Relaxed crystal structures

Ca3Mn3N5 (P-1), relaxed in r2SCAN:
{"group": "P-1", "cell": {"a": 5.728, "b": 6.802, "c": 8.322, "alpha": 106.87, "beta": 106.35, "gamma": 93.78}, "sites": [["Ca", "2i", 0.1457, 0.1793, 0.2002], ["Ca", "2i", 0.1651, 0.3735, 0.8798], ["Ca", "2i", 0.3047, 0.9062, 0.5935], ["Mn", "2i", 0.2042, 0.4521, 0.5691], ["Mn", "2i", 0.3839, 0.6374, 0.2783], ["Mn", "2i", 0.4022, 0.8206, 0.9699], ["N", "2i", 0.1085, 0.553, 0.373], ["N", "2i", 0.2085, 0.7251, 0.0734], ["N", "2i", 0.279, 0.0278, 0.8917], ["N", "2i", 0.3371, 0.2019, 0.5029], ["N", "2i", 0.4488, 0.6075, 0.7992]]}

SrMnN2 (Pbca), relaxed in r2SCAN:
{"group": "Pbca", "cell": {"a": 5.428, "b": 10.754, "c": 15.72}, "sites": [["Sr", "8c", 0.7434, 0.017, 0.0657], ["Sr", "8c", 0.8659, 0.2744, 0.1868], ["Mn", "8c", 0.2419, 0.0133, 0.1893], ["Mn", "8c", 0.3352, 0.2666, 0.0633], ["N", "8c", 0.664, 0.2809, 0.035], ["N", "8c", 0.1846, 0.4225, 0.0964], ["N", "8c", 0.4202, 0.9707, 0.2828], ["N", "8c", 0.2879, 0.1724, 0.1623]]}
